Relaxed structures from a DFT study of interstitial F at the coincidence interface of tetragonal MoSi2(110) with N-terminated TiN(111)

They can include metastable forms and reference structures, such as a clean host or a free molecule. Learned potentials proposed many of the starting structures, and made any amorphous part.

A slab (Mo26N36Si52Ti27, net moment 0.9 μB), relaxed in r2SCAN with the first 30 atoms held:
141
Lattice="9.0347 0 0 4.4959 7.8367 0 0 0 35.65" pbc="T T F"
Ti 1.481 0.875 12.351
Ti 4.508 0.895 12.445
Ti 7.517 0.874 12.396
Ti 2.994 3.488 12.399
Ti 5.972 3.499 12.375
Ti 9.009 3.476 12.351
Ti 4.486 6.066 12.375
Ti 10.533 6.091 12.445
Ti 7.482 6.087 12.453
N 2.892 0.066 13.424
N 4.514 2.606 13.414
N 9.011 5.101 13.424
N 6.029 5.245 13.409
N 12.02 5.245 13.414
N 6.098 0.053 13.511
N 10.524 2.616 13.512
N 0.005 0.003 13.567
N 7.52 2.629 13.567
Mo 9.047 1.76 15.047
Si 2.433 0.372 15.161
Si 6.674 0.386 15.235
Si 2.192 3.023 15.203
Si 6.799 3.035 15.232
Si 9.047 4.551 15.161
Si 4.495 7.013 15.232
Mo 4.515 1.828 15.449
Mo 11.346 5.633 15.449
Mo 6.718 5.645 15.455
Si 4.536 4.381 15.595
Si 8.975 6.952 15.67
Ti 9.014 1.742 5.812
N 7.506 2.616 6.391
N 10.524 2.617 6.387
N 13.518 7.835 6.391
N 3.002 0.001 6.507
N 6.011 0.002 6.511
N 4.499 2.594 6.522
N 6.014 5.237 6.52
N 9.009 5.23 6.508
N 12.002 5.238 6.522
Ti 2.974 1.733 7.263
Ti 6.021 1.733 7.27
Ti 7.519 4.344 7.265
Ti 10.497 4.344 7.264
Ti 4.492 4.356 7.271
Ti 5.989 6.987 7.265
Ti 9.002 6.967 7.304
Ti 12.013 6.986 7.27
N 2.973 3.476 8.748
N 6.021 3.477 8.745
N 4.491 6.118 8.745
N 1.559 0.838 8.832
N 7.454 0.838 8.838
N 4.507 0.863 8.78
N 9.016 3.562 8.832
N 7.516 6.107 8.775
N 10.505 6.107 8.78
Ti 9.022 0.035 9.845
Ti 7.538 2.598 9.845
Ti 10.501 2.603 9.832
Ti 3.008 0.009 9.922
Ti 6.018 0.007 9.941
Ti 4.507 2.609 9.922
Ti 6.016 5.238 9.912
Ti 9.018 5.232 9.922
Ti 12.019 5.237 9.922
N 9.014 1.742 11.111
N 2.995 1.755 11.125
N 6.013 1.752 11.14
N 4.494 4.357 11.144
N 7.505 4.355 11.123
N 10.526 4.351 11.125
N 5.991 6.968 11.123
N 12.025 6.97 11.14
N 9.011 6.973 11.182
Si 10.126 2.385 17.498
Si 3.378 1.128 17.615
Si 7.934 1.116 17.558
Si 5.642 2.396 17.616
Mo 7.901 3.698 17.589
Si 10.174 4.994 17.614
Si 12.4 6.328 17.616
Mo 5.618 7.639 17.59
Mo 3.365 3.702 17.667
Si 5.655 5.029 17.669
Si 7.862 6.307 17.709
Mo 10.165 7.641 17.658
Si 2.242 0.444 19.867
Si 6.775 0.444 19.89
Mo 4.518 1.745 19.889
Mo 9.034 1.752 19.867
Si 2.258 3.061 19.883
Si 6.789 3.063 19.857
Si 4.484 4.35 19.889
Si 9.014 4.348 19.867
Mo 6.76 5.669 19.893
Mo 11.276 5.676 19.888
Si 4.517 6.991 19.859
Si 9.036 6.987 19.9
Si 3.398 1.108 22.144
Si 7.917 1.106 22.121
Si 5.632 2.401 22.143
Si 10.152 2.398 22.141
Mo 3.382 3.711 22.145
Mo 7.894 3.712 22.131
Si 10.166 5.023 22.138
Si 12.4 6.314 22.135
Mo 5.631 7.626 22.137
Mo 10.146 7.629 22.148
Si 5.643 5.02 22.17
Si 7.873 6.314 22.164
Si 2.266 0.435 24.423
Si 6.777 0.445 24.412
Mo 4.509 1.767 24.402
Mo 9.028 1.759 24.364
Si 2.273 3.07 24.437
Si 6.765 3.066 24.403
Si 8.997 4.351 24.379
Mo 6.763 5.664 24.432
Mo 11.287 5.657 24.397
Si 4.519 6.981 24.378
Si 9.035 6.99 24.413
Si 4.497 4.361 24.472
Si 10.065 5.107 26.539
Si 10.139 2.292 26.556
Mo 7.921 3.697 26.61
Si 12.47 6.351 26.62
Mo 5.634 7.616 26.567
Mo 10.197 7.624 26.567
Si 3.546 1.062 26.708
Si 7.92 1.097 26.675
Si 5.644 2.41 26.656
Mo 3.339 3.751 26.739
Si 7.896 6.39 26.793
Si 5.644 5.015 26.901
Mo 9.811 3.694 28.552
Si 11.122 5.815 28.617
Mo 2.207 1.604 28.662
Si 7.641 4.934 28.838
Si 6.44 6.865 28.821
Si 3.276 3.784 29.266
